Relaxed crystal structures

TmNbSi (P4/nmm), relaxed in r2SCAN:
{"group": "P4/nmm", "origin": 2, "cell": {"a": 3.97, "c": 7.659}, "sites": [["Tm", "2c", 0.25, 0.25, 0.3535], ["Nb", "2a", 0.75, 0.25, 0], ["Si", "2c", 0.25, 0.25, 0.7567]]}

Ta2Nb5W5 (C2/m), relaxed in r2SCAN:
{"group": "C2/m", "cell": {"a": 13.693, "b": 3.223, "c": 10.326, "beta": 116.35}, "sites": [["Ta", "4i", 0.4132, 0, 0.7508], ["Nb", "2a", 0, 0, 0], ["Nb", "4i", 0.085, 0, 0.7506], ["Nb", "4i", 0.1652, 0, 0.5042], ["W", "2d", 0, 0.5, 0.5], ["W", "4i", 0.2492, 0, 0.2441], ["W", "4i", 0.3297, 0, 0.9966]]}

NbGaGe (Cmcm), relaxed in r2SCAN:
{"group": "Cmcm", "cell": {"a": 3.677, "b": 14.437, "c": 3.682}, "sites": [["Nb", "4c", 0, 0.1005, 0.25], ["Ga", "4c", 0, 0.7491, 0.25], ["Ge", "4c", 0, 0.4343, 0.25]]}

NbGaGe (Fdd2), relaxed in r2SCAN:
{"group": "Fdd2", "cell": {"a": 5.091, "b": 8.897, "c": 8.624}, "sites": [["Nb", "8a", 0, 0, 0], ["Ga", "8a", 0, 0, 0.3356], ["Ge", "8a", 0, 0, 0.6675]]}
